Relaxed structures: Fm-3m Pt(110) on R3m RbIO3(11-20)

8 cells of Pt(110) on 3 of RbIO3(11-20), with [001] along [0001]; the film is strained by −1.5% and −1.7% in the plane and +3.0% along its normal. The learned potential PET-MAD placed the film on the substrate, for up to three pairs of terminations. DFT then relaxed up to 6 Å on each side of the interface, with the rest of the substrate held and the rest of the film rigid, and the same atoms of each slab alone.

The interface (I18O54Pt72Rb18), relaxed in r2SCAN+rVV10:
162
Lattice="4.4816 6.3239 0 -8.9235 6.3239 0 0 0 44.8" pbc="T T F"
O -2.193 1.741 6.93
O -6.648 8.065 6.93
O -2.18 8.065 6.93
I -6.596 6.596 7.99
I -2.128 6.596 7.99
I 2.341 6.596 7.99
Rb -4.433 3.224 8.139
Rb 0.035 3.224 8.139
O -4.798 6.238 8.055
O -0.33 6.238 8.055
O 4.139 6.238 8.055
Rb -4.42 9.547 8.139
O -6.828 7.408 9.61
O -2.36 7.408 9.61
O 2.109 7.408 9.61
O -2.305 4.351 9.78
O 2.164 4.351 9.78
O -2.291 10.675 9.78
O -0.349 2.99 11.211
I -2.171 3.216 11.213
Rb -4.486 6.262 11.223
Rb -0.017 6.262 11.223
O -4.804 9.314 11.211
O -0.336 9.314 11.211
I -6.627 9.54 11.213
I -2.158 9.54 11.213
Rb -4.472 12.586 11.223
O -2.319 4.411 12.597
O 2.15 4.411 12.597
O -2.305 10.735 12.597
O -6.78 7.573 12.995
O -2.312 7.573 12.995
O 2.156 7.573 12.995
Rb -4.461 3.163 14.375
Rb 0.007 3.163 14.375
O -4.831 6.191 14.375
O -0.363 6.191 14.375
O 4.106 6.191 14.375
I -6.634 6.403 14.375
I -2.165 6.403 14.375
I 2.303 6.403 14.375
Rb -4.448 9.487 14.375
O -6.78 7.573 15.754
O -2.312 7.573 15.754
O 2.156 7.573 15.754
O -2.319 4.411 16.153
O 2.15 4.411 16.153
O -2.305 10.735 16.153
Rb 0.001 0.001 17.532
O -0.369 3.029 17.532
I -2.172 3.241 17.532
I 2.297 3.241 17.532
Rb -4.454 6.325 17.532
Rb 0.014 6.325 17.532
O -4.825 9.353 17.532
O -0.356 9.353 17.532
I -2.159 9.565 17.532
O -2.319 4.411 18.912
O 2.15 4.411 18.912
O -2.305 10.735 18.912
O -6.78 7.573 19.31
O -2.312 7.573 19.31
O 2.156 7.573 19.31
Rb 0.043 3.121 20.618
O -0.356 6.163 20.637
Rb -4.478 3.176 20.675
O 4.104 6.202 20.721
I -2.162 6.398 20.675
I 2.295 6.41 20.711
Rb -4.422 9.542 20.702
O -4.818 6.24 20.764
I -6.628 6.448 20.752
O -2.259 7.634 21.999
O 2.139 7.548 22.119
O -6.782 7.661 22.095
O -1.996 4.127 22.335
O 2.147 4.201 22.437
O -2.529 10.852 22.681
Rb -0.255 6.587 23.612
O -0.17 9.502 23.584
Rb 0.001 0.167 23.823
Rb -4.288 7.246 23.75
I -2.3 3.405 23.972
I 2.081 3.581 24.142
I -1.851 10.017 24.203
O -0.474 3.099 24.435
O -5.032 9.994 24.536
O -2.475 5.088 24.72
O 1.72 5.295 24.771
O -5.752 5.366 24.827
Pt -2.509 9.132 26.513
Pt -0.39 2.783 26.608
Pt -2.665 4.344 26.707
Pt -4.955 5.866 26.685
Pt 1.883 5.934 26.702
Pt -0.347 7.513 26.731
Pt -7.067 7.56 26.668
Pt -4.788 10.634 26.651
Pt -0.354 0.386 27.915
Pt -2.624 6.746 27.879
Pt -4.807 8.282 27.896
Pt -2.628 1.96 27.966
Pt -4.882 3.52 28.03
Pt 1.872 3.541 27.952
Pt -7.105 5.116 28.009
Pt -0.391 5.16 27.969
Pt -0.373 2.756 29.312
Pt -2.609 4.339 29.388
Pt -4.832 5.928 29.383
Pt 1.859 5.909 29.387
Pt -7.073 7.493 29.45
Pt -2.627 9.045 29.411
Pt -4.837 10.656 29.38
Pt -0.379 7.486 29.488
Pt -0.393 0.384 30.818
Pt -2.595 1.966 30.831
Pt 1.855 3.543 30.827
Pt -4.847 3.552 30.845
Pt -7.081 5.115 30.844
Pt -0.38 5.101 30.837
Pt -2.617 6.693 30.829
Pt -4.839 8.286 30.824
Pt -0.382 2.75 32.248
Pt -2.613 4.331 32.248
Pt -4.843 5.912 32.248
Pt 1.859 5.912 32.248
Pt -7.074 7.493 32.248
Pt -0.372 7.493 32.248
Pt -2.603 9.074 32.248
Pt -4.834 10.655 32.248
Pt -0.386 0.379 33.657
Pt -2.616 1.96 33.657
Pt -4.847 3.541 33.657
Pt 1.855 3.541 33.657
Pt -7.078 5.122 33.657
Pt -0.376 5.122 33.657
Pt -2.606 6.703 33.657
Pt -4.837 8.284 33.657
Pt -0.378 2.751 35.093
Pt -2.609 4.332 35.093
Pt -4.84 5.913 35.093
Pt 1.862 5.913 35.093
Pt -7.071 7.494 35.093
Pt -0.368 7.494 35.093
Pt -2.599 9.075 35.093
Pt -4.83 10.656 35.093
Pt -0.38 0.381 36.596
Pt -2.61 1.962 36.596
Pt -4.841 3.543 36.596
Pt 1.861 3.543 36.596
Pt -7.072 5.124 36.596
Pt -0.37 5.124 36.596
Pt -2.601 6.705 36.596
Pt -4.831 8.286 36.596
Pt -0.372 2.752 37.846
Pt -2.602 4.333 37.846
Pt -4.833 5.914 37.846
Pt 1.869 5.914 37.846
Pt -7.064 7.495 37.846
Pt -0.362 7.495 37.846
Pt -2.592 9.075 37.846
Pt -4.823 10.656 37.846

The strained slab of Fm-3m Pt(110) alone (Pt72), relaxed in r2SCAN+rVV10:
72
Lattice="4.4816 6.3239 0 -8.9235 6.3239 0 0 0 25.6" pbc="T T F"
Pt -0.381 2.726 7.244
Pt -2.612 4.307 7.244
Pt -4.843 5.888 7.244
Pt 1.86 5.888 7.244
Pt -7.073 7.468 7.244
Pt -0.371 7.469 7.244
Pt -2.602 9.05 7.244
Pt -4.833 10.63 7.244
Pt -0.387 0.354 8.495
Pt -2.618 1.935 8.495
Pt -4.849 3.516 8.495
Pt 1.854 3.516 8.495
Pt -7.08 5.097 8.495
Pt -0.377 5.097 8.495
Pt -2.608 6.678 8.495
Pt -4.839 8.259 8.495
Pt -0.384 2.725 9.985
Pt -2.615 4.306 9.985
Pt -4.846 5.887 9.985
Pt 1.856 5.887 9.985
Pt -7.077 7.468 9.985
Pt -0.375 7.468 9.985
Pt -2.605 9.049 9.985
Pt -4.836 10.63 9.985
Pt -0.391 0.353 11.391
Pt -2.621 1.934 11.391
Pt -4.852 3.515 11.391
Pt 1.85 3.515 11.391
Pt -7.083 5.096 11.391
Pt -0.381 5.096 11.391
Pt -2.611 6.677 11.391
Pt -4.842 8.258 11.391
Pt -0.386 2.725 12.806
Pt -2.617 4.306 12.806
Pt -4.848 5.887 12.806
Pt 1.855 5.887 12.806
Pt -7.079 7.468 12.806
Pt -0.376 7.468 12.806
Pt -2.607 9.049 12.806
Pt -4.838 10.63 12.806
Pt -0.39 0.353 14.215
Pt -2.621 1.934 14.215
Pt -4.852 3.515 14.215
Pt 1.851 3.515 14.215
Pt -7.083 5.096 14.215
Pt -0.38 5.096 14.215
Pt -2.611 6.677 14.215
Pt -4.842 8.258 14.215
Pt -0.383 2.725 15.651
Pt -2.614 4.306 15.651
Pt -4.845 5.888 15.651
Pt 1.858 5.888 15.651
Pt -7.075 7.468 15.651
Pt -0.373 7.468 15.651
Pt -2.604 9.049 15.651
Pt -4.835 10.63 15.651
Pt -0.384 0.356 17.154
Pt -2.615 1.937 17.154
Pt -4.846 3.518 17.154
Pt 1.857 3.518 17.154
Pt -7.077 5.099 17.154
Pt -0.374 5.099 17.154
Pt -2.605 6.679 17.154
Pt -4.836 8.261 17.154
Pt -0.376 2.726 18.404
Pt -2.607 4.307 18.404
Pt -4.838 5.888 18.404
Pt 1.865 5.888 18.404
Pt -7.069 7.469 18.404
Pt -0.366 7.469 18.404
Pt -2.597 9.05 18.404
Pt -4.828 10.631 18.404
